Relaxed structures: amorphous SiO2/HfO2 with an oxide layer of 75% Mo and 25% Ra

Each slab has the added oxide between SiO2 below and HfO2 above. Learned potentials melted, quenched and relaxed it. DFT then relaxed only its middle, for up to 12 steps.

A slab (Hf24Mo6O116Ra2Si24), relaxed in r2SCAN:
172
Lattice="10.5 0 0 0 10.5 0 0 0 31" pbc="T T F"
O 1.002 2.716 5.439
O 2.104 0.169 5.502
O 2.278 7.878 5.461
O 9.487 4.816 5.557
O 1.642 5.239 5.568
O 3.65 2.209 5.705
O 10.461 9.365 5.764
Si 0.465 4.179 5.982
Si 1.547 9.244 6.043
Si 2.14 1.703 6.054
O 4.192 6.049 6.147
O 9.032 7.354 6.147
O 7.857 9.764 6.11
O 6.905 5.936 6.205
Si 2.596 6.413 6.166
O 5.622 3.816 6.304
Si 8.516 5.862 6.418
O 6.033 1.217 6.476
Si 9.152 8.893 6.576
Si 4.952 2.414 6.652
Si 5.515 5.344 6.819
Si 6.982 0.121 7.178
O 0.287 3.91 7.572
O 1.738 9.137 7.647
O 2.01 1.713 7.69
O 2.138 6.531 7.721
O 8.753 5.523 7.982
O 6.092 9.52 8.008
O 8.085 0.843 8.162
O 4.447 2.524 8.203
O 9.304 9.105 8.211
O 5.449 5.414 8.455
Si 2.284 7.912 8.543
O 3.814 0.083 8.57
Si 3.244 1.565 8.732
Si 9.769 4.477 8.672
O 3.886 8.082 8.792
Si 4.805 9.402 8.979
Si 8.933 10.34 9.193
O 9.085 3.297 9.522
O 10.309 5.493 9.817
O 1.492 7.528 9.894
O 10.285 0.19 10.08
Si 5.543 5.27 10.088
O 2.801 1.779 10.233
O 7.038 4.724 10.357
O 7.865 10.077 10.393
O 5.207 9.618 10.5
O 4.532 4.107 10.572
O 2.079 4.841 10.572
Si 1.055 6.093 10.591
Si 8.089 3.585 10.77
O 7.481 2.136 11.094
O 5.255 6.571 11.084
Si 7.745 0.64 11.625
Si 3.27 4.335 11.559
Si 0.069 0.088 11.714
Si 2.74 1.528 11.824
Si 5.129 9.992 12.044
O 8.788 4.17 12.136
O 0.771 6.576 12.126
O 3.054 7.991 12.066
O 1.223 1.113 12.156
O 3.802 0.397 12.339
O 0.595 9.153 12.267
O 9.156 0.496 12.434
O 3.003 2.992 12.432
Si 4.309 6.96 12.445
O 6.441 0.324 12.501
O 3.486 5.529 12.576
Si 1.545 7.904 12.659
O 5.348 8.575 12.817
O 6.125 4.146 13.204
Mo 7.662 4.76 13.539
O 7.432 6.589 13.833
O 4.552 6.853 14.143
O 1.822 7.801 14.298
Hf 6.166 7.896 14.67
O 8.147 3.992 14.968
O 6.997 9.764 15.021
O 0.479 2.756 15.24
Mo 3.009 7.543 15.725
O 4.511 8.53 15.993
O 9.595 0.201 16.085
O 9.543 6.066 16.128
Mo 7.898 0.132 16.324
O 3.227 5.86 16.3
O 6.978 7.248 16.499
O 7.267 1.751 16.867
Mo 0.803 2.615 16.879
O 2.076 8.237 16.978
O 1.605 1.117 17.16
Mo 8.266 6.224 17.221
O 4.825 3.605 17.449
O 1.937 4.003 17.409
O 7.551 4.637 17.608
O 7.726 9.687 17.771
Mo 3.617 4.685 17.929
O 9.813 2.791 17.955
Hf 7.765 2.801 18.544
O 4.389 6.211 18.524
O 9.072 6.897 18.709
Ra 4.933 9.742 18.68
Ra 10.434 9.774 18.763
O 6.388 1.74 19.707
O 3.371 4.078 19.691
O 8.775 1.436 19.767
O 8.693 4.245 19.979
O 6.439 7.863 20.034
O 1.032 1.337 20.087
O 0.888 7.644 20.065
O 0.789 4.477 20.168
O 5.964 4.563 20.272
Hf 10.14 6.123 20.335
O 3.834 0.993 20.392
Hf 10.161 2.744 20.526
Hf 5 6.548 20.493
O 3.768 8.24 20.511
Hf 4.826 2.766 20.593
O 8.693 9.744 21.271
Hf 7.587 0.987 21.526
Hf 2.262 1.115 21.614
O 8.64 6.379 21.593
Hf 2.169 7.878 21.593
Hf 2.214 4.491 21.692
Hf 7.471 4.535 21.659
O 3.417 6.067 21.699
Hf 7.487 8.238 21.677
O 8.703 2.701 21.984
O 3.439 2.91 22.034
O 1.501 9.758 22.03
O 6.173 2.726 22.125
O 0.88 6.176 22.145
O 6.281 9.872 22.121
O 0.922 2.779 22.175
O 6.183 6.296 22.171
O 2.143 1.026 23.793
O 7.39 1.022 23.78
O 2.146 4.524 23.799
O 7.393 4.529 23.783
O 2.143 8.019 23.792
O 7.392 8.021 23.787
O 4.863 1.015 23.981
O 10.119 1.025 23.982
O 4.869 4.518 23.989
O 10.12 4.521 23.986
O 4.867 8.015 23.987
O 10.118 8.023 23.98
Hf 0.737 2.773 24.281
Hf 5.98 2.767 24.264
Hf 0.738 6.272 24.277
Hf 5.986 6.268 24.275
Hf 0.735 9.772 24.272
Hf 5.981 9.767 24.27
Hf 3.399 1.014 25.377
Hf 8.646 1.021 25.366
Hf 3.402 4.515 25.382
Hf 8.647 4.521 25.369
Hf 3.399 8.013 25.378
Hf 8.65 8.022 25.369
O 7.355 2.774 25.732
O 7.357 6.273 25.748
O 2.107 9.771 25.744
O 7.355 9.777 25.738
O 2.107 2.766 25.756
O 4.551 2.761 25.8
O 9.795 2.77 25.802
O 2.107 6.274 25.754
O 4.551 6.263 25.805
O 9.796 6.274 25.796
O 4.55 9.764 25.802
O 9.796 9.772 25.795

A slab (Hf24Mo6O116Ra2Si24), relaxed in r2SCAN:
172
Lattice="10.5 0 0 0 10.5 0 0 0 31" pbc="T T F"
O 3.56 4.599 5.355
O 1.228 3.155 5.558
O 6.222 5.467 5.609
O 5.62 2.829 5.681
O 1.014 5.761 5.708
O 0.452 0.403 5.952
Si 5.069 4.354 6.001
Si 2.032 4.522 6.007
O 8.871 6.285 6.023
O 6.392 0.08 6.066
O 6.923 8.059 6.13
O 0.21 8.219 6.213
Si 7.275 6.494 6.364
Si 0.953 1.858 6.519
Si 10.4 6.647 6.509
Si 6.131 1.59 6.633
Si 7.186 9.444 6.945
Si 10.399 9.663 6.885
O 2.431 1.623 7.128
O 8.786 9.761 7.055
O 7.603 1.926 7.192
O 10.278 2.245 7.573
O 4.848 4.446 7.608
O 2.263 4.556 7.619
O 5.017 1.381 7.787
O 8.531 4.134 7.948
O 7.056 6.276 7.955
Si 8.781 2.547 8.08
O 0.083 6.417 8.119
Si 3.51 1.493 8.32
O 0.661 9.747 8.331
O 6.623 9.384 8.48
Si 3.548 4.322 8.577
Si 7.683 5.137 8.886
O 3.064 0.186 9.13
O 2.767 8.114 9.082
O 3.448 2.837 9.225
Si 1.942 9.523 9.346
O 8.656 2.152 9.609
O 3.634 5.589 9.588
Si 10.286 6.196 9.693
O 6.592 4.319 9.838
O 5.405 7.539 9.762
O 8.743 5.775 9.924
Si 3.83 7.168 9.904
Si 6.286 8.889 9.947
O 0.788 5.114 10.365
O 10.491 7.562 10.484
O 7.711 8.876 10.746
O 5.335 9.946 10.718
O 1.383 9.584 10.892
O 5.897 1.931 11.133
Si 9.045 2.299 11.174
Si 6.39 3.488 11.244
O 0.043 2.851 11.392
O 3.525 7.47 11.442
O 9.059 0.755 11.586
Si 0.942 4.164 11.675
Si 0.455 8.492 11.704
O 7.913 3.284 11.848
Si 5.728 0.5 11.877
O 2.523 3.844 11.883
Si 8.351 9.852 11.908
O 5.213 4.233 12.122
O 9.622 9.011 12.485
O 7.002 10.368 12.69
O 1.336 7.679 12.808
O 4.5 0.575 12.924
Si 3.737 4.332 12.852
Si 2.917 7.312 12.901
O 0.38 4.873 13.027
O 3.363 5.84 13.398
O 3.576 8.431 13.884
O 3.711 3.45 14.215
O 2.123 0.592 14.322
Mo 3.591 10.251 14.322
O 9.572 2.849 14.665
Mo 10.372 4.315 14.781
O 8.086 0.512 15.37
O 9.329 5.46 15.577
O 5.769 4.686 15.659
O 1.378 4.205 15.797
O 4.528 10.358 15.762
Mo 4.329 3.842 15.986
O 2.093 9.591 16.41
O 9.959 9.108 16.552
O 2.17 7.04 16.722
Mo 8.815 0.087 16.842
O 4.671 2.36 16.764
O 7.961 7.194 17.049
Mo 1.1 8.407 17.218
O 3.597 4.903 17.294
O 9.821 1.45 17.437
Ra 5.312 7.109 17.394
Hf 1.472 5.283 17.84
Mo 8.712 5.84 17.813
O 10.498 6.798 17.832
O 10.127 4.351 17.914
O 7.284 4.779 17.936
O 7.488 10.144 17.918
Ra 3.71 0.254 18.476
O 1.394 8.914 18.906
O 1.896 3.616 18.989
Hf 10.429 2.678 19.108
O 1.314 1.003 19.643
O 2.231 6.129 19.555
O 8.536 6.129 19.634
O 5.602 8.602 19.574
O 8.61 3.34 19.82
O 5.277 3.43 19.837
O 5.275 5.931 19.828
O 5.734 0.82 19.856
O 9.064 0.831 19.935
O 8.907 8.747 19.92
Hf 3.606 4.582 20.104
Hf 6.986 4.525 20.191
Hf 7.113 9.823 20.157
Hf 0.026 9.909 20.26
O 0.161 2.885 21.152
Hf 5.284 7.375 21.303
Hf 5.262 1.931 21.392
O 3.371 3.067 21.375
Hf 1.875 7.027 21.425
Hf 8.922 7.199 21.426
O 3.478 8.202 21.35
Hf 1.863 1.758 21.509
Hf 8.691 2.069 21.503
O 0.321 8.334 21.452
O 7.078 8.363 21.64
O 6.965 3.133 21.716
O 3.587 0.625 21.833
O 3.543 5.659 21.842
O 7.196 5.798 21.804
O 7.188 0.562 21.886
O 0.042 5.899 21.877
O 0.166 0.448 21.968
O 1.843 1.692 23.538
O 5.345 1.696 23.535
O 8.837 1.698 23.539
O 1.859 6.941 23.531
O 5.352 6.945 23.531
O 8.845 6.946 23.537
O 1.851 4.414 23.73
O 5.351 4.417 23.733
O 8.851 4.42 23.741
O 1.847 9.666 23.727
O 5.351 9.669 23.726
O 8.849 9.668 23.729
Hf 0.098 0.282 24.02
Hf 3.599 0.283 24.015
Hf 7.099 0.288 24.018
Hf 0.103 5.529 24.02
Hf 3.603 5.532 24.017
Hf 7.099 5.535 24.023
Hf 1.849 2.946 25.123
Hf 5.348 2.946 25.123
Hf 8.847 2.947 25.127
Hf 1.853 8.194 25.116
Hf 5.352 8.197 25.115
Hf 8.85 8.199 25.121
O 0.093 1.65 25.493
O 3.598 1.652 25.49
O 7.092 1.654 25.496
O 3.597 4.096 25.549
O 0.108 6.9 25.487
O 3.606 6.903 25.488
O 7.096 6.905 25.495
O 0.101 9.341 25.546
O 3.6 9.345 25.541
O 7.102 9.348 25.543
O 0.103 4.092 25.553
O 7.098 4.097 25.552

A slab (Hf24Mo6O116Ra2Si24), relaxed in r2SCAN:
172
Lattice="10.5 0 0 0 10.5 0 0 0 31" pbc="T T F"
O 8.038 7.598 5.418
O 9.515 9.741 5.44
O 1.297 8.131 5.503
O 1.614 5.299 5.62
O 1.598 0.231 5.668
O 8.597 4.931 5.803
O 2.584 2.646 5.917
O 6.602 9.758 5.896
Si 8.099 9.102 6.047
Si 0.568 9.525 6.001
Si 1.216 6.733 6.344
O 4.185 0.449 6.378
O 0.085 3.268 6.415
Si 1.607 3.85 6.425
Si 8.619 6.443 6.381
Si 2.69 1.112 6.5
O 10.165 6.702 6.783
Si 9.147 3.828 6.879
O 7.977 2.748 7.045
Si 5.559 10.349 7.036
O 0.426 9.484 7.627
O 2.138 6.81 7.679
O 8.351 9.051 7.659
O 6.371 1.012 7.783
O 7.773 6.522 7.754
O 2.039 4.202 7.944
O 2.243 1.185 8.069
O 9.152 0.88 8.245
Si 7.746 1.691 8.24
O 5.19 9.317 8.268
O 9.245 4.48 8.387
Si 9.56 9.828 8.415
Si 2.451 5.575 8.691
O 4.429 2.951 8.792
Si 8.066 5.465 8.935
O 4.051 5.562 8.937
O 6.657 4.666 9.014
Si 3.236 1.881 9.23
Si 5.091 4.356 9.386
O 7.494 2.068 9.798
Si 4.892 9.787 9.812
O 3.933 0.581 9.87
O 1.562 5.688 10.01
O 9.762 9.453 9.958
O 8.497 6.165 10.296
O 2.403 2.605 10.413
O 6.259 10.288 10.525
O 4.194 8.594 10.664
Si 7.086 1.088 11.043
O 5.098 4.234 10.998
Si 9.36 9.626 11.522
Si 1.481 5.826 11.61
O 8.401 0.418 11.7
Si 8.937 6.578 11.794
Si 2.427 2.88 12.016
O 2.422 7.083 11.989
O 8.8 8.178 11.961
O 6.313 2.058 12.076
O 10.469 6.136 12.055
Si 3.409 8.352 12.075
Si 5.347 3.342 12.328
O 1.877 4.389 12.272
O 0.132 9.966 12.447
O 2.694 9.755 12.469
O 1.537 1.702 12.697
O 3.882 2.76 12.723
O 8.005 5.774 12.811
Si 1.467 0.116 13.041
O 4.456 8.004 13.249
O 5.903 4.314 13.478
O 6.968 9.239 13.456
Si 7.078 5.284 14.057
Mo 5.833 8.498 14.412
O 1.403 0.048 14.69
O 6.426 6.653 14.688
O 1.55 7.409 14.858
O 4.779 10.01 14.98
O 7.937 4.427 15.111
O 9.911 1.932 15.449
O 1.232 4.48 15.69
O 9.826 6.083 15.799
O 9.409 9.607 15.845
Mo 0.073 0.339 15.944
O 6.134 1.634 15.908
Hf 9.733 3.969 15.871
Mo 1.111 6.357 16.099
O 6.412 8.827 16.148
Mo 5.611 0.187 16.608
O 3.075 6.019 16.779
O 3.522 8.768 17.017
Ra 3.251 3.202 17.424
Ra 8.22 7.546 17.46
O 0.663 0.387 17.592
O 0.807 7.275 17.647
O 9.929 3.785 17.739
O 4.508 0.7 17.945
Mo 3.755 7.318 17.866
O 6.917 10.411 17.895
O 5.855 3.919 18.12
O 5.458 6.841 18.114
O 2.005 4.657 19.435
O 2.805 6.962 19.382
O 9.77 9.003 19.493
O 9.619 1.84 19.578
O 1.699 1.96 19.64
Hf 0.237 3.687 19.571
O 4.625 8.807 19.58
O 7.193 5.459 19.745
O 9.993 5.661 19.668
O 1.765 9.193 19.739
Hf 5.909 10.482 19.711
O 6.836 2.036 19.753
Mo 6.004 3.768 19.819
Hf 0.582 7.432 19.823
O 7.081 8.736 19.821
Hf 0.442 0.273 19.909
O 4.417 2.867 20.143
Hf 5.751 7.117 20.287
O 4.825 5.218 20.446
O 4.276 0.317 21.02
Hf 2.933 5.523 21.101
Hf 3.209 9.022 21.129
Hf 2.964 1.924 21.211
Hf 8.382 1.946 21.18
Hf 8.597 5.531 21.233
Hf 8.498 8.985 21.24
O 9.587 3.708 21.288
O 9.641 7.33 21.418
O 7.047 0.189 21.542
O 9.602 0.21 21.467
O 7.059 3.723 21.617
O 1.712 7.156 21.591
O 4.277 7.321 21.613
O 1.765 0.273 21.668
O 2.056 3.731 21.75
O 7.135 7.153 21.754
O 2.985 1.975 23.327
O 8.235 1.974 23.331
O 2.982 5.475 23.329
O 8.234 5.474 23.333
O 2.985 8.975 23.325
O 8.236 8.973 23.331
O 0.456 1.974 23.519
O 5.707 1.975 23.523
O 0.455 5.475 23.523
O 5.705 5.473 23.523
O 0.456 8.975 23.522
O 5.709 8.973 23.522
Hf 1.572 0.225 23.808
Hf 6.823 0.224 23.813
Hf 1.571 3.726 23.81
Hf 6.822 3.725 23.815
Hf 1.57 7.226 23.809
Hf 6.821 7.223 23.813
Hf 4.235 1.973 24.913
Hf 9.487 1.973 24.914
Hf 4.234 5.472 24.913
Hf 9.485 5.474 24.917
Hf 4.235 8.973 24.91
Hf 9.486 8.974 24.915
O 0.133 0.225 25.335
O 2.94 0.227 25.282
O 5.381 0.223 25.335
O 8.19 0.227 25.288
O 0.133 3.723 25.337
O 2.939 3.726 25.285
O 5.381 3.723 25.34
O 8.191 3.726 25.29
O 0.132 7.225 25.338
O 2.938 7.229 25.284
O 5.38 7.222 25.335
O 8.189 7.226 25.289

A slab (Hf24Mo6O116Ra2Si24), relaxed in r2SCAN:
172
Lattice="10.5 0 0 0 10.5 0 0 0 31" pbc="T T F"
O 3.55 8.438 5.337
O 6.117 7.909 5.399
O 0.806 8.001 5.532
O 8.722 7.001 5.57
O 2.307 5.9 5.779
O 5.354 0.035 5.996
O 6.654 5.325 6.04
Si 2.321 7.546 5.959
Si 4.986 8.916 6.024
Si 7.18 6.887 6.129
O 6.625 2.439 6.401
Si 10.06 7.42 6.436
Si 6.469 0.862 6.921
O 7.717 10.283 6.865
O 0.992 3.598 6.972
Si 6.401 3.985 6.982
Si 1.484 5.181 7.027
O 0.138 6.085 7.197
O 9.618 8.591 7.488
O 4.889 4.062 7.552
O 7.299 7.582 7.615
O 2.421 7.739 7.574
O 4.834 8.659 7.63
Si 8.091 9.01 7.852
O 7.447 4.266 8.181
Si 1.266 2.675 8.307
O 2.571 5.163 8.253
O 0.709 1.144 8.42
Si 3.432 8.661 8.424
O 2.777 10.134 8.417
O 6.251 1.048 8.546
O 2.889 2.609 8.498
Si 3.678 4.028 8.618
O 5.95 6.246 9.142
O 7.626 9.437 9.346
Si 1.58 0.161 9.373
Si 7.219 5.27 9.409
O 0.516 3.468 9.535
Si 7.051 0.396 9.826
O 8.553 6.105 9.79
O 3.788 7.689 9.758
O 0.732 9.378 9.864
O 4.077 4.772 10.024
Si 4.662 6.333 10.126
O 8.429 1.142 10.257
O 2.16 0.999 10.64
O 6.851 4.386 10.727
Si 0.311 3.66 11.132
O 6.119 0.393 11.166
Si 9.115 6.258 11.311
O 9.729 7.744 11.443
Si 0.288 8.951 11.369
O 10.263 5.127 11.515
O 5.289 6.357 11.645
Si 9.139 1.114 11.722
O 9.891 2.519 11.805
O 1.734 3.386 11.847
Si 2.55 1.988 11.866
O 4.079 2.508 11.852
Si 6.468 5.28 12.046
O 10.13 10.323 11.971
O 1.648 8.446 12.092
O 7.876 6.055 12.373
Si 6.466 0.592 12.778
O 8.006 1.075 12.861
O 5.913 4.221 13.117
O 2.236 1.097 13.206
Si 4.794 3.049 13.23
Si 2.433 7.965 13.435
O 3.966 8.473 13.443
O 6.317 9.658 13.476
O 5.58 1.671 13.633
O 2.425 6.359 13.671
O 3.631 3.647 14.19
Mo 1.465 0.176 14.641
O 1.594 8.805 14.583
Mo 5.367 8.629 14.765
O 10.369 0.648 14.864
O 6.033 7.09 14.936
Mo 2.518 5.02 15.035
O 0.849 4.993 15.412
O 2.314 0.647 16.036
O 4.249 8.908 16.052
O 6.682 9.731 16.082
O 3.271 5.86 16.263
O 9.167 8.339 16.366
O 2.441 3.282 16.493
O 10.194 2.882 17.201
Mo 8.109 9.441 17.17
O 9.083 0.372 17.556
Mo 1.367 2.912 17.81
Ra 9.64 6.106 17.869
Ra 4.467 0.208 17.99
O 7.484 8.433 18.529
O 2.021 1.423 18.561
Hf 8.668 2.342 18.644
O 7.888 4.164 18.635
O 7.003 1.228 18.745
O 1.432 4.463 18.721
O 1.653 8.104 18.962
O 10.452 2.31 19.909
O 5.812 6.338 20.35
O 5.646 9.798 20.339
O 5.604 2.868 20.395
O 8.317 6.396 20.363
O 0.51 6.464 20.444
O 2.96 9.948 20.369
O 2.991 6.426 20.525
O 0.511 9.773 20.503
O 8.097 2.687 20.61
O 2.7 2.92 20.62
Hf 6.908 4.566 20.579
O 8.188 9.878 20.598
Hf 1.635 1.07 20.699
Mo 1.575 8.143 20.657
Hf 6.948 8.098 20.674
Hf 6.805 1.013 20.783
Hf 1.807 4.795 20.761
O 0.185 4.468 21.926
Hf 9.516 6.313 21.945
Hf 4.264 9.839 21.936
Hf 9.543 2.76 21.976
Hf 4.283 2.876 21.95
Hf 4.433 6.348 21.951
Hf 9.552 9.85 22.012
O 0.192 8.07 22.141
O 0.215 1.118 22.207
O 5.358 1.08 22.211
O 5.458 4.604 22.157
O 5.453 8.111 22.169
O 8.155 4.612 22.323
O 2.831 8.196 22.282
O 2.866 1.064 22.395
O 2.951 4.669 22.446
O 8.162 8.033 22.393
O 8.16 1.075 22.469
O 4.038 2.853 24.079
O 9.287 2.85 24.078
O 4.039 6.342 24.078
O 9.287 6.347 24.077
O 4.041 9.842 24.073
O 9.293 9.845 24.077
O 1.508 2.845 24.268
O 6.758 2.847 24.272
O 1.509 6.344 24.269
O 6.76 6.345 24.274
O 1.513 9.845 24.276
O 6.764 9.844 24.266
Hf 2.625 1.097 24.558
Hf 7.876 1.097 24.554
Hf 2.628 4.596 24.56
Hf 7.877 4.596 24.56
Hf 2.628 8.094 24.556
Hf 7.88 8.095 24.559
Hf 0.039 2.846 25.662
Hf 5.29 2.845 25.664
Hf 0.041 6.345 25.663
Hf 5.29 6.343 25.665
Hf 0.04 9.844 25.665
Hf 5.293 9.843 25.657
O 3.993 1.098 26.029
O 9.241 1.099 26.03
O 3.994 4.603 26.038
O 9.245 4.603 26.035
O 3.997 8.096 26.028
O 9.247 8.097 26.035
O 1.184 1.097 26.087
O 6.435 1.092 26.079
O 1.188 4.593 26.086
O 6.439 4.592 26.089
O 1.19 8.093 26.085
O 6.44 8.097 26.086

A slab (Hf24Mo6O116Ra2Si24), relaxed in r2SCAN:
172
Lattice="10.5 0 0 0 10.5 0 0 0 31" pbc="T T F"
O 10.174 3.996 5.425
O 0.719 6.55 5.493
O 10.313 9.225 5.586
O 7.575 3.194 5.727
O 9.475 1.37 5.816
O 2.319 4.42 5.804
O 6.128 1.006 5.903
Si 9.132 2.937 6.134
O 4.923 3.544 6.078
Si 0.816 5 6.058
Si 0.765 8.012 6.197
O 4.152 6.164 6.346
O 2.261 8.677 6.257
Si 6.217 2.586 6.404
Si 10.264 0.127 6.47
O 5.412 8.695 6.48
Si 3.755 4.588 6.576
O 3.888 0.28 6.657
O 1.303 0.606 6.686
Si 5.433 10.312 6.797
Si 2.505 10.096 7.059
Si 4.936 7.294 7.222
O 9.269 3.171 7.738
O 0.504 5.069 7.655
O 6.242 6.45 7.669
O 0.287 7.834 7.741
O 9.679 10.195 7.933
O 6.409 2.52 8.03
O 3.454 4.271 8.14
O 8.171 8.088 8.091
O 6.099 10.469 8.28
Si 9.75 4.507 8.523
O 4.032 7.667 8.527
Si 9.619 8.668 8.491
O 8.523 5.543 8.649
Si 7.463 6.754 8.662
O 2.544 9.824 8.651
Si 6.594 1.3 9.091
Si 3.311 8.713 9.541
O 8.117 1.173 9.677
Si 3.2 4.129 9.713
O 2.108 2.911 10.047
O 10.233 4.162 10.008
O 6.84 7.039 10.117
O 9.802 8.408 10.059
O 5.677 1.543 10.393
O 4.672 4.104 10.436
O 2.497 5.396 10.465
O 2.209 8.073 10.534
O 4.428 9.401 10.489
Si 0.695 3.192 10.88
Si 8.78 1.15 11.175
O 10.239 1.903 11.221
Si 9.479 8.645 11.621
Si 6.821 7.053 11.726
O 8.909 10.142 11.733
Si 6.011 1.595 11.985
Si 5.09 4.414 11.993
Si 2.28 5.22 12.084
Si 1.923 8.127 12.134
Si 4.677 9.324 12.093
O 7.63 1.739 12.166
O 1.174 4.017 12.217
O 6.283 5.546 12.155
O 8.347 7.558 12.153
O 5.753 8.12 12.328
O 0.409 8.665 12.394
O 5.321 0.24 12.591
O 5.473 2.975 12.635
O 3.726 4.878 12.747
O 1.838 6.619 12.726
O 3.205 8.96 12.757
O 5.2 9.031 15.336
O 5.016 1.249 15.429
O 0.211 4.001 15.431
O 1.173 8.479 15.371
O 6.214 3.587 16.105
O 9.417 7.036 16.108
O 9.051 2.139 16.441
O 3.559 3.72 16.352
O 3.961 6.783 16.515
O 1.511 1.832 16.608
Mo 0.53 7.498 16.598
Mo 5.175 2.335 16.695
Mo 4.398 8.519 16.733
Mo 0.052 2.964 16.753
O 1.631 6.081 16.91
O 3.029 9.587 17.258
Mo 3.337 5.086 17.44
Ra 7.724 5.354 17.434
Ra 8.351 10.263 17.465
O 6.364 1.541 17.949
O 5.638 8.458 18.012
O 3.941 1.697 18.135
O 10.234 4.211 18.126
O 0.19 8.54 18.067
Hf 2.175 0.785 18.196
O 4.969 5.008 18.195
O 0.095 1.223 18.561
O 2.382 4.485 18.75
O 7.246 3.823 19.683
Hf 5.422 1.215 19.771
O 9.418 6.606 19.837
O 6.765 10.002 19.788
O 1.974 2.115 19.864
O 6.729 6.646 19.873
O 1.408 6.673 19.892
O 1.5 10.074 19.859
O 4.195 10.064 19.913
Hf 0.229 4.977 20.005
O 4.188 6.665 20.049
O 9.489 10.162 20.15
O 4.643 3.096 20.222
Hf 0.236 8.318 20.235
Hf 5.491 8.325 20.232
Hf 5.537 4.949 20.329
O 9.985 2.963 20.389
Mo 0.172 1.243 20.466
O 6.853 1.508 21.285
Hf 3.013 3.051 21.426
Hf 8.064 3.235 21.4
O 1.683 4.659 21.4
Hf 2.76 6.55 21.447
Hf 8.073 6.615 21.453
Hf 2.854 10.033 21.494
Hf 7.925 10.159 21.483
O 1.637 8.337 21.713
O 6.865 8.373 21.737
O 9.431 4.942 21.8
O 1.31 1.054 21.892
O 4.027 1.263 21.912
O 9.275 1.305 21.941
O 4.127 4.876 21.93
O 6.856 4.911 21.897
O 9.405 8.291 21.869
O 4.162 8.386 21.913
O 2.979 3.095 23.583
O 8.23 3.097 23.588
O 2.97 6.581 23.586
O 8.22 6.581 23.588
O 2.977 10.085 23.585
O 8.229 10.085 23.586
O 0.253 3.087 23.778
O 5.504 3.09 23.78
O 0.247 6.583 23.782
O 5.496 6.589 23.787
O 0.254 10.082 23.774
O 5.499 10.086 23.782
Hf 4.389 1.34 24.069
Hf 9.64 1.334 24.068
Hf 4.383 4.838 24.073
Hf 9.63 4.834 24.074
Hf 4.383 8.337 24.073
Hf 9.635 8.333 24.07
Hf 1.721 3.086 25.166
Hf 6.972 3.09 25.17
Hf 1.716 6.582 25.17
Hf 6.967 6.587 25.174
Hf 1.719 10.082 25.166
Hf 6.97 10.086 25.168
O 3.011 1.338 25.534
O 8.263 1.339 25.535
O 3.007 4.835 25.544
O 8.257 4.838 25.549
O 3.008 8.335 25.541
O 8.26 8.335 25.539
O 0.572 1.332 25.593
O 5.823 1.338 25.596
O 0.566 4.833 25.6
O 5.816 4.838 25.602
O 0.568 8.335 25.598
O 5.818 8.341 25.603
